Relaxed structures: P21/m Ta2Se3(10-1) on P6/mmm YSi2(11-20)

4 cells of Ta2Se3(10-1) on 5 of YSi2(11-20), with [111] along [1-10-2]; the film is strained by +2.7% and +0.7% in the plane and −1.1% along its normal. The learned potential PET-MAD placed the film on the substrate, for up to three pairs of terminations. DFT then relaxed up to 6 Å on each side of the interface, with the rest of the substrate held and the rest of the film rigid, and the same atoms of each slab alone.

The interface (48 Se, 60 Si, 32 Ta and 30 Y atoms), relaxed in r2SCAN+rVV10:
170
Lattice="-7.9507 7.0437 0 -11.926 -7.0437 0 0 0 35.84" pbc="T T F"
Si -9.939 -5.813 6.882
Si -17.892 -1.216 6.886
Si -13.916 -1.216 6.886
Si -9.941 -1.216 6.886
Si -5.966 -1.216 6.886
Si -13.915 1.231 6.882
Si -9.939 1.231 6.882
Si -5.964 1.231 6.882
Si -1.988 1.231 6.882
Si -9.941 5.827 6.886
Y -15.906 -3.511 7.151
Y -11.931 -3.51 7.151
Y -7.955 -3.511 7.151
Y -11.931 3.533 7.151
Y -7.955 3.533 7.151
Y -11.929 -7.038 8.941
Y -15.904 0.005 8.941
Y -11.929 0.005 8.941
Y -7.954 0.005 8.941
Y -3.978 0.005 8.941
Si -13.916 -4.719 8.966
Si -9.941 -4.719 8.966
Si -13.918 -2.314 8.969
Si -9.943 -2.314 8.969
Si -5.967 -2.314 8.969
Si -13.916 2.324 8.966
Si -9.941 2.324 8.966
Si -5.965 2.324 8.966
Si -9.943 4.73 8.969
Si -5.967 4.73 8.969
Y -11.928 -3.518 10.996
Y -7.952 -3.519 10.996
Si -17.886 -1.16 10.987
Si -13.911 -1.16 10.987
Si -9.935 -1.16 10.987
Si -5.96 -1.16 10.987
Si -1.985 -1.16 10.987
Si -17.89 1.167 10.985
Si -13.915 1.167 10.985
Si -9.94 1.167 10.985
Si -5.964 1.167 10.985
Si -1.989 1.167 10.985
Y -11.928 3.525 10.996
Y -7.952 3.525 10.996
Y -3.977 3.525 10.996
Y -11.916 -7.009 12.939
Y -7.923 0.038 12.93
Si -5.95 2.398 12.945
Si -13.923 -4.664 12.962
Si -9.954 -4.581 12.991
Si -13.948 -2.33 12.99
Si -5.915 -2.338 12.985
Y -15.902 0.04 12.98
Y -11.956 0.029 12.962
Y -3.977 0.034 12.958
Si -13.897 2.369 12.983
Si -9.947 2.357 12.981
Si -9.952 4.701 12.98
Si -5.954 4.73 12.99
Si -9.953 -2.156 13.173
Y -7.898 -3.497 14.842
Si -9.95 1.068 14.936
Y -7.96 3.571 14.902
Y -11.965 -3.494 14.965
Y -15.897 -3.441 15.008
Si -17.874 -1.077 14.979
Si -13.874 -1.126 15.014
Si -6.001 -1.107 14.998
Si -1.989 -1.13 14.969
Si -1.968 1.234 14.984
Si -5.93 1.27 14.963
Y -11.928 3.553 14.983
Si -9.883 -5.755 15.102
Si -13.933 1.251 15.062
Si -9.896 -2.085 16.457
Y -7.939 0.084 16.902
Y -3.98 0.163 16.928
Si -9.925 2.372 16.915
Y -11.917 -6.99 16.951
Si -13.902 -2.305 17.034
Y -11.93 0.079 17.033
Si -6.09 2.415 16.981
Si -9.897 4.779 17
Si -6.009 4.804 16.993
Si -13.907 -4.708 17.067
Si -10.082 -4.469 17.133
Si -5.777 -2.157 17.129
Y -15.864 -0.075 17.133
Si -13.962 2.454 17.081
Si -8.059 -3.086 17.806
Se -13.555 -0.112 19.597
Se -7.616 3.381 19.595
Se -10.609 -2.033 19.739
Se -4.553 1.414 19.72
Se -7.622 -0.212 19.83
Se -13.539 -3.756 19.852
Se -16.586 -1.759 19.866
Se -19.589 -0.069 19.999
Se -10.684 1.724 19.956
Se -16.556 1.71 20.13
Se -10.652 5.264 20.099
Se -13.632 3.422 20.201
Ta -11.044 -4.625 20.487
Ta -8.123 -2.823 20.48
Ta -5.157 -1.135 20.508
Ta -2.124 0.706 20.53
Ta -15.722 -3.622 21.332
Ta -12.675 -1.686 21.402
Ta -9.893 -0.189 21.394
Ta -6.577 1.894 21.361
Ta -15.23 -0.172 21.548
Ta -9.28 3.418 21.53
Ta -6.667 4.788 21.503
Ta -12.68 1.254 21.581
Ta -12.065 -6.296 22.519
Ta -9.109 -4.555 22.566
Ta -6.128 -2.748 22.592
Ta -3.126 -1.019 22.562
Se -11.541 -3.801 22.86
Se -8.584 -2.045 22.907
Se -5.566 -0.245 22.867
Se -2.58 1.476 22.907
Se -8.555 1.47 22.963
Se -14.558 -2.076 23.091
Se -11.569 -0.309 23.246
Se -17.529 -0.114 23.219
Se -5.537 3.269 23.189
Se -11.578 3.43 23.252
Se -8.595 5.217 23.319
Se -14.588 1.697 23.358
Se -12.136 -6.155 25.61
Se -9.155 -4.394 25.61
Se -6.173 -2.634 25.61
Se -3.192 -0.873 25.61
Se -12.174 -2.48 25.702
Se -9.193 -0.719 25.702
Se -6.211 1.042 25.702
Se -3.23 2.803 25.702
Se -15.127 -0.769 25.895
Se -12.145 0.992 25.895
Se -9.164 2.753 25.895
Se -6.182 4.513 25.895
Ta -17.587 0.006 26.211
Ta -14.606 1.767 26.211
Ta -11.624 3.528 26.211
Ta -8.643 5.289 26.211
Ta -11.253 -4.169 27.345
Ta -8.272 -2.408 27.345
Ta -5.29 -0.647 27.345
Ta -2.309 1.114 27.345
Ta -13.967 -2.839 27.466
Ta -10.986 -1.078 27.466
Ta -8.004 0.682 27.466
Ta -5.023 2.443 27.466
Ta -15.592 0.016 28.221
Ta -12.611 1.777 28.221
Ta -9.629 3.538 28.221
Ta -6.648 5.299 28.221
Se -18.013 0.72 28.733
Se -15.031 2.481 28.733
Se -12.05 4.242 28.733
Se -9.068 6.003 28.733
Se -16.144 -2.508 29
Se -13.162 -0.747 29
Se -10.181 1.014 29
Se -7.199 2.775 29
Se -13.05 -4.526 29.145
Se -10.069 -2.765 29.145
Se -7.087 -1.004 29.145
Se -4.106 0.757 29.145

The strained slab of P21/m Ta2Se3(10-1) alone (48 Se and 32 Ta atoms), relaxed in r2SCAN+rVV10:
80
Lattice="-7.9507 7.0437 0 -11.926 -7.0437 0 0 0 23.04" pbc="T T F"
Se -13.561 -0.083 6.701
Se -7.598 3.439 6.701
Se -10.482 -2.061 6.842
Se -4.519 1.461 6.842
Se -13.495 -3.77 6.927
Se -7.532 -0.248 6.927
Se -16.571 -1.748 7.007
Se -10.608 1.774 7.007
Se -19.569 0.004 7.296
Se -16.575 1.819 7.265
Se -13.606 3.526 7.296
Se -10.612 5.341 7.265
Ta -11.072 -4.557 7.756
Ta -8.061 -2.738 7.755
Ta -5.109 -1.035 7.756
Ta -2.098 0.783 7.755
Ta -15.781 -3.625 8.475
Ta -12.567 -1.618 8.454
Ta -9.818 -0.103 8.475
Ta -6.604 1.904 8.454
Ta -15.225 -0.096 8.646
Ta -12.596 1.293 8.63
Ta -9.262 3.426 8.646
Ta -6.633 4.815 8.63
Ta -12.045 -6.245 9.774
Ta -9.053 -4.507 9.765
Ta -6.082 -2.723 9.774
Ta -3.09 -0.985 9.765
Se -11.501 -3.738 10.094
Se -14.497 -2.029 10.103
Se -8.539 -1.988 10.109
Se -5.538 -0.216 10.095
Se -8.534 1.493 10.103
Se -2.576 1.534 10.109
Se -11.518 -0.262 10.32
Se -5.555 3.259 10.32
Se -17.489 -0.067 10.389
Se -11.526 3.455 10.389
Se -14.514 1.709 10.468
Se -8.551 5.231 10.468
Se -12.088 -6.132 12.757
Se -9.107 -4.371 12.757
Se -15.108 -4.218 12.85
Se -6.125 -2.611 12.757
Se -12.127 -2.457 12.85
Se -3.144 -0.85 12.757
Se -9.145 -0.696 12.85
Se -6.163 1.065 12.85
Se -15.079 -0.746 13.042
Se -12.098 1.015 13.042
Se -9.116 2.776 13.042
Se -6.134 4.537 13.042
Ta -17.54 0.029 13.359
Ta -14.558 1.79 13.359
Ta -11.577 3.551 13.359
Ta -8.595 5.312 13.359
Ta -11.206 -4.146 14.492
Ta -8.224 -2.385 14.492
Ta -5.242 -0.624 14.492
Ta -2.261 1.137 14.492
Ta -13.919 -2.816 14.614
Ta -10.938 -1.055 14.614
Ta -7.957 0.706 14.614
Ta -4.975 2.467 14.614
Ta -15.544 0.039 15.368
Ta -12.563 1.8 15.368
Ta -9.582 3.561 15.368
Ta -6.6 5.322 15.368
Se -17.965 0.743 15.88
Se -14.983 2.504 15.88
Se -12.002 4.265 15.88
Se -9.02 6.026 15.88
Se -16.096 -2.485 16.148
Se -13.114 -0.724 16.148
Se -10.133 1.037 16.148
Se -7.151 2.798 16.148
Se -13.002 -4.503 16.293
Se -10.021 -2.742 16.293
Se -7.039 -0.981 16.293
Se -4.058 0.78 16.293
